Relaxed structures from a DFT study of these cases, among others:
- the reaction La(OCH3)* + F* + CH3OH(g) → La(OCH3)2* + HF(g) at a top La atom (originally bonded to 9 F) on LaF3(0001)
- the reaction La(OCH3)2* + F* → La vacancy + LaF(OCH3)2(g) at a top La atom (originally bonded to 9 F) on LaF3(0001)
- the reaction La* + 3 F* → La vacancy + LaF3(g) at a top La atom (originally bonded to 9 F) on LaF3(0001)
- the reaction La* + 3 F* + 2 CH3OH(g) → La vacancy + LaF(OCH3)2(g) + 2 HF(g) at a top La atom (originally bonded to 9 F) on LaF3(0001)
- the etch reaction LaF3(s) + 2 CH3OH(g) → LaF(OCH3)2(g) + 2 HF(g) of bulk LaF3 (P-3c1)
- the reaction La(OCH3)* + F* + Si(CH3)3(OCH3)(g) → La(OCH3)2* + SiF(CH3)3(g) at a top La atom (originally bonded to 9 F) on LaF3(0001)
- the reaction La* + 3 F* + 2 Si(CH3)3(OCH3)(g) → La vacancy + LaF(OCH3)2(g) + 2 SiF(CH3)3(g) at a top La atom (originally bonded to 9 F) on LaF3(0001)
- a top La atom (originally bonded to 9 F) carrying 1 OCH3 (the surface has 1 F fewer) on LaF3(0001)

They can include metastable forms and reference structures, such as a clean host or a free molecule. Learned potentials proposed many of the starting structures, and made any amorphous part.

A slab (2 C, 79 F, 6 H, 27 La and 2 O atoms), relaxed in r2SCAN+rVV10 with the first 24 atoms held:
116
Lattice="12.3864 0 0 6.1932 10.727 0 0 0 30" pbc="T T F"
F 9.851 0.834 6.003
F 6.738 0.966 6.004
F 1.99 1.778 6.003
F 3.66 4.408 6.004
F 12.938 4.535 6
F 8.18 5.353 6.004
F 9.845 7.982 6
F 6.738 8.114 6.003
F 14.376 8.937 6
F 10.323 3.577 6.57
F 16.513 7.152 6.57
F 10.322 10.725 6.57
F 0 0 7.025
F 6.193 3.575 7.03
F 12.386 7.151 7.018
La 8.314 2.275 7.205
La 4.007 2.389 7.205
La 12.455 2.486 7.204
La 14.505 5.848 7.205
La 10.198 5.968 7.205
La 6.259 6.062 7.205
La 8.312 9.424 7.204
La 16.392 9.543 7.204
La 12.455 9.638 7.205
F 8.266 0 8.001
F 2.06 3.568 8
F 8.254 7.159 8.003
F 2.275 0.891 8.419
F 5.841 1.179 8.407
F 10.479 1.527 8.421
F 8.446 4.467 8.404
F 12.026 4.735 8.423
F 4.292 5.078 8.403
F 14.657 8.045 8.425
F 5.825 8.313 8.419
F 10.476 8.67 8.425
F 8.156 2.118 9.61
F 12.666 2.369 9.623
F 3.947 2.604 9.607
F 14.36 5.655 9.595
F 6.471 6.001 9.602
F 10.111 6.186 9.596
F 8.102 9.31 9.618
F 12.694 9.607 9.596
F 16.389 9.784 9.621
F 10.318 3.601 10.432
F 16.494 7.138 10.426
F 10.346 10.715 10.431
F 12.39 7.151 10.604
F 6.191 3.574 10.691
La 2.116 1.195 10.85
La 6.212 1.157 10.822
La 12.407 4.734 10.844
La 4.087 4.769 10.815
La 8.277 4.801 10.819
La 6.173 8.297 10.847
La 10.286 8.34 10.843
La 14.47 8.376 10.846
F 12.384 0.002 10.944
La 10.287 1.234 10.852
F 2.049 3.548 11.287
F 8.244 7.181 11.257
F 14.478 10.725 11.283
F 14.462 6.209 12.046
F 12.165 9.414 12.049
F 4.294 2.163 12.072
F 12.064 2.44 12.092
F 8.363 2.64 12.082
F 10.547 5.827 12.052
F 5.92 5.926 12.064
F 16.624 9.239 12.088
F 8.458 9.77 12.086
F 6.668 0.967 13.187
F 3.713 4.472 13.18
F 8.221 5.336 13.16
F 10.175 0.889 13.316
F 1.867 1.45 13.314
F 12.652 4.746 13.32
F 10.172 8.115 13.326
F 6.525 8.367 13.313
F 14.334 8.579 13.328
F 4.197 0.082 13.679
F 10.193 3.598 13.709
F 4.171 7.044 13.679
F 6.207 3.571 13.995
La 10.253 5.871 14.449
La 14.566 5.93 14.442
La 12.344 9.643 14.444
La 8.259 2.287 14.501
La 4.058 2.419 14.48
La 12.19 2.475 14.483
La 6.255 5.998 14.472
La 16.526 9.313 14.483
La 8.438 9.645 14.48
F 12.381 7.146 14.723
F 6.195 10.718 14.835
F 14.3 3.56 15.133
F 8.328 7.251 15.141
F 14.527 10.587 15.147
O 5.964 1.272 15.624
F 8.274 4.488 15.55
O 4.317 4.914 15.607
F 10.283 1.86 15.747
F 11.66 4.502 15.735
F 15.056 7.82 15.746
F 5.615 7.949 15.746
F 10.456 9.112 15.742
F 2.696 0.875 15.751
C 5.895 1.037 17.017
C 4.276 5.052 17.013
H 6.288 0.041 17.285
H 3.367 5.572 17.349
H 4.86 1.069 17.384
H 5.121 5.645 17.395
H 4.302 4.077 17.519
H 6.485 1.769 17.584

A slab (2 C, 79 F, 6 H, 27 La and 2 O atoms), relaxed in r2SCAN+rVV10 with the first 24 atoms held:
116
Lattice="12.3864 0 0 6.1932 10.727 0 0 0 30" pbc="T T F"
F 9.851 0.834 6.003
F 6.738 0.966 6.004
F 1.99 1.778 6.003
F 3.66 4.408 6.004
F 12.938 4.535 6
F 8.18 5.353 6.004
F 9.845 7.982 6
F 6.738 8.114 6.003
F 14.376 8.937 6
F 10.323 3.577 6.57
F 16.513 7.152 6.57
F 10.322 10.725 6.57
F 0 0 7.025
F 6.193 3.575 7.03
F 12.386 7.151 7.018
La 8.314 2.275 7.205
La 4.007 2.389 7.205
La 12.455 2.486 7.204
La 14.505 5.848 7.205
La 10.198 5.968 7.205
La 6.259 6.062 7.205
La 8.312 9.424 7.204
La 16.392 9.543 7.204
La 12.455 9.638 7.205
F 8.266 0 8
F 2.059 3.568 7.999
F 8.254 7.159 8.002
F 2.274 0.891 8.418
F 5.841 1.179 8.407
F 10.479 1.526 8.421
F 8.447 4.468 8.404
F 12.026 4.735 8.423
F 4.292 5.078 8.404
F 14.657 8.045 8.425
F 5.826 8.313 8.419
F 10.476 8.671 8.425
F 8.156 2.117 9.61
F 12.666 2.368 9.623
F 3.946 2.604 9.607
F 14.359 5.654 9.594
F 6.472 6.002 9.602
F 10.112 6.186 9.596
F 8.102 9.311 9.618
F 12.694 9.607 9.596
F 16.389 9.785 9.621
F 10.317 3.6 10.43
F 16.494 7.137 10.424
F 10.346 10.716 10.429
F 12.39 7.151 10.606
F 6.191 3.574 10.688
La 2.115 1.194 10.849
La 6.213 1.157 10.822
La 12.406 4.733 10.843
La 4.086 4.768 10.817
La 8.276 4.801 10.819
La 6.172 8.297 10.846
La 10.287 8.34 10.843
La 14.47 8.375 10.846
F 12.384 0.001 10.943
La 10.287 1.233 10.852
F 2.048 3.547 11.287
F 8.244 7.181 11.257
F 14.478 10.724 11.283
F 14.465 6.205 12.043
F 12.163 9.416 12.047
F 4.294 2.165 12.072
F 12.065 2.44 12.091
F 8.361 2.638 12.082
F 10.546 5.826 12.052
F 5.921 5.926 12.062
F 16.622 9.238 12.088
F 8.459 9.769 12.086
F 6.666 0.968 13.187
F 3.714 4.474 13.184
F 8.221 5.333 13.159
F 10.179 0.888 13.314
F 1.867 1.448 13.314
F 12.651 4.747 13.318
F 10.174 8.115 13.326
F 6.523 8.369 13.313
F 14.329 8.572 13.326
F 4.197 0.082 13.679
F 10.194 3.596 13.709
F 4.169 7.044 13.676
F 6.208 3.569 13.997
La 10.252 5.87 14.449
La 14.562 5.933 14.44
La 12.342 9.641 14.443
La 8.258 2.287 14.502
La 4.058 2.419 14.481
La 12.19 2.475 14.483
La 6.253 5.998 14.47
La 16.529 9.313 14.483
La 8.439 9.646 14.481
F 12.379 7.145 14.724
F 6.196 10.717 14.836
F 14.302 3.56 15.126
F 8.328 7.252 15.138
F 14.527 10.585 15.14
O 5.964 1.272 15.631
F 8.275 4.488 15.551
O 4.318 4.926 15.612
F 10.283 1.856 15.746
F 11.662 4.501 15.733
F 15.056 7.822 15.747
F 5.613 7.947 15.746
F 10.455 9.112 15.742
F 2.696 0.876 15.753
C 5.905 1.027 17.024
C 4.392 5.064 17.019
H 6.475 0.124 17.3
H 4.873 0.87 17.363
H 5.436 5.119 17.372
H 3.893 5.979 17.363
H 3.93 4.209 17.533
H 6.337 1.855 17.602

A slab (2 C, 79 F, 6 H, 27 La and 2 O atoms), relaxed in r2SCAN+rVV10 with the first 24 atoms held:
116
Lattice="12.3864 0 0 6.1932 10.727 0 0 0 30" pbc="T T F"
F 9.851 0.834 6.003
F 6.738 0.966 6.004
F 1.99 1.778 6.003
F 3.66 4.408 6.004
F 12.938 4.535 6
F 8.18 5.353 6.004
F 9.845 7.982 6
F 6.738 8.114 6.003
F 14.376 8.937 6
F 10.323 3.577 6.57
F 16.513 7.152 6.57
F 10.322 10.725 6.57
F 0 0 7.025
F 6.193 3.575 7.03
F 12.386 7.151 7.018
La 8.314 2.275 7.205
La 4.007 2.389 7.205
La 12.455 2.486 7.204
La 14.505 5.848 7.205
La 10.198 5.968 7.205
La 6.259 6.062 7.205
La 8.312 9.424 7.204
La 16.392 9.543 7.204
La 12.455 9.638 7.205
F 8.258 0 8.002
F 2.064 3.574 8
F 8.258 7.151 8.002
F 2.266 0.893 8.417
F 5.83 1.165 8.422
F 10.482 1.519 8.416
F 8.467 4.467 8.417
F 12.025 4.739 8.416
F 4.284 5.093 8.418
F 14.651 8.044 8.418
F 5.832 8.318 8.412
F 10.479 8.669 8.416
F 8.134 2.112 9.606
F 12.682 2.407 9.614
F 3.949 2.628 9.608
F 14.318 5.688 9.605
F 6.492 5.989 9.6
F 10.161 6.206 9.607
F 8.128 9.271 9.604
F 12.679 9.552 9.607
F 16.353 9.78 9.605
F 4.131 0.007 10.405
F 10.322 3.574 10.407
F 4.127 7.149 10.394
F 0.001 0 10.827
La 2.104 1.22 10.841
La 6.199 1.151 10.847
La 10.281 1.212 10.84
F 6.193 3.578 10.789
La 12.386 4.721 10.845
La 4.086 4.786 10.839
La 8.295 4.797 10.839
F 12.387 7.151 10.832
La 6.193 8.296 10.836
La 10.284 8.368 10.842
La 14.49 8.368 10.841
F 14.448 3.577 11.326
F 8.261 7.157 11.304
F 14.449 10.723 11.301
F 5.927 5.958 12.048
F 4.27 2.172 12.068
F 12.115 2.383 12.079
F 8.387 2.621 12.061
F 10.446 5.718 12.062
F 14.599 6.191 12.052
F 16.632 9.287 12.06
F 12.112 9.55 12.061
F 8.413 9.769 12.055
F 10.094 0.892 13.258
F 6.543 1.157 13.28
F 1.922 1.483 13.279
F 3.963 4.522 13.281
F 12.695 4.783 13.274
F 8.118 5.07 13.263
F 10.176 8.07 13.286
F 6.533 8.32 13.253
F 14.275 8.615 13.295
F 4.122 0.028 13.646
F 16.518 7.163 13.639
F 10.329 3.555 13.66
La 4.07 2.313 14.475
La 8.392 2.383 14.466
La 12.333 2.469 14.485
La 10.277 5.83 14.466
La 14.569 5.999 14.457
La 6.122 6.051 14.452
La 16.452 9.419 14.467
La 8.364 9.568 14.454
La 12.277 9.646 14.466
F 18.54 10.71 14.627
F 6.228 3.554 14.651
F 12.374 7.165 14.753
F 14.418 3.616 15.06
F 8.271 7.153 15.084
F 14.427 10.71 15.107
O 2.459 0.891 15.73
F 5.589 0.962 15.708
F 10.404 1.75 15.679
F 8.749 4.396 15.681
F 11.812 4.501 15.697
O 4.208 5.314 15.73
F 14.988 7.958 15.727
F 5.639 8.108 15.679
F 10.363 9.014 15.709
C 2.559 0.568 17.099
C 4.46 5.563 17.094
H 5.537 5.733 17.288
H 8.3 10.31 17.322
H 3.603 0.512 17.428
H 3.939 6.46 17.448
H 2.027 1.298 17.722
H 4.166 4.71 17.717

A slab (2 C, 79 F, 6 H, 27 La and 2 O atoms), relaxed in r2SCAN+rVV10 with the first 24 atoms held:
116
Lattice="12.3864 0 0 6.1932 10.727 0 0 0 30" pbc="T T F"
F 9.851 0.834 6.003
F 6.738 0.966 6.004
F 1.99 1.778 6.003
F 3.66 4.408 6.004
F 12.938 4.535 6
F 8.18 5.353 6.004
F 9.845 7.982 6
F 6.738 8.114 6.003
F 14.376 8.937 6
F 10.323 3.577 6.57
F 16.513 7.152 6.57
F 10.322 10.725 6.57
F 0 0 7.025
F 6.193 3.575 7.03
F 12.386 7.151 7.018
La 8.314 2.275 7.205
La 4.007 2.389 7.205
La 12.455 2.486 7.204
La 14.505 5.848 7.205
La 10.198 5.968 7.205
La 6.259 6.062 7.205
La 8.312 9.424 7.204
La 16.392 9.543 7.204
La 12.455 9.638 7.205
F 8.265 0.001 8
F 2.06 3.569 8.001
F 8.254 7.158 8.002
F 2.272 0.89 8.418
F 5.843 1.178 8.405
F 10.477 1.524 8.419
F 8.446 4.468 8.406
F 12.027 4.738 8.422
F 4.293 5.08 8.405
F 14.656 8.047 8.421
F 5.827 8.314 8.418
F 10.478 8.667 8.422
F 8.158 2.119 9.612
F 12.661 2.371 9.616
F 3.952 2.603 9.604
F 14.36 5.664 9.596
F 6.472 6.002 9.608
F 10.115 6.184 9.6
F 8.111 9.303 9.617
F 12.691 9.606 9.597
F 16.38 9.78 9.621
F 10.319 3.598 10.436
F 16.498 7.137 10.43
F 10.342 10.715 10.427
F 12.389 7.153 10.606
F 6.192 3.573 10.689
La 2.111 1.197 10.844
La 6.212 1.154 10.819
La 10.288 1.23 10.85
La 12.407 4.735 10.84
La 4.087 4.767 10.821
La 8.277 4.799 10.823
La 6.179 8.293 10.845
La 10.287 8.343 10.841
La 14.472 8.376 10.844
F 18.577 10.725 10.91
F 8.283 0 11.283
F 14.434 3.548 11.255
F 8.249 7.177 11.256
F 4.304 2.158 12.066
F 12.076 2.418 12.085
F 8.357 2.651 12.088
F 10.562 5.817 12.062
F 5.908 5.908 12.08
F 14.465 6.222 12.053
F 16.645 9.241 12.089
F 12.156 9.42 12.053
F 8.44 9.788 12.089
F 6.659 0.988 13.191
F 3.656 4.433 13.177
F 8.214 5.341 13.167
F 10.148 0.89 13.304
F 1.899 1.505 13.315
F 12.704 4.706 13.316
F 10.137 8.103 13.309
F 6.55 8.333 13.3
F 14.346 8.616 13.31
F 4.193 0.066 13.677
F 10.212 3.603 13.702
F 4.177 7.043 13.701
F 6.197 3.589 14.069
La 12.359 9.649 14.449
La 8.277 2.298 14.501
La 4.058 2.388 14.471
La 12.223 2.493 14.478
La 10.248 5.875 14.456
La 14.569 5.931 14.454
La 6.26 6.022 14.493
La 16.521 9.333 14.481
La 8.438 9.619 14.483
F 12.39 7.141 14.673
F 0.015 0.003 14.781
F 8.33 7.245 15.169
F 14.534 10.609 15.155
O 14.351 3.576 15.306
O 5.952 1.235 15.628
F 8.328 4.489 15.554
F 4.372 5.001 15.57
F 10.311 1.86 15.738
F 11.665 4.528 15.741
F 15.028 7.857 15.729
F 5.649 8.013 15.73
F 10.47 9.063 15.725
F 2.699 0.827 15.76
C 14.363 3.621 16.72
C 5.9 1.002 17.021
H 2.905 3.208 17.136
H 14.272 4.65 17.102
H 13.531 3.052 17.157
H 12.195 10.658 17.266
H 4.94 1.315 17.456
H 6.701 1.53 17.554

A molecule (2 C, 1 F, 6 H, 1 La and 2 O atoms), relaxed in r2SCAN+rVV10:
12
pbc="F F F"
La 0.335 -0.241 1.514
F -0.484 -1.801 2.707
O -1.139 1.167 0.861
C -2.161 1.942 0.31
H -2.438 2.764 0.981
H -1.856 2.381 -0.648
H -3.062 1.343 0.131
O 1.552 -0.972 -0.087
C 2.18 -1.528 -1.205
H 1.46 -1.719 -2.01
H 2.95 -0.855 -1.6
H 2.663 -2.48 -0.954
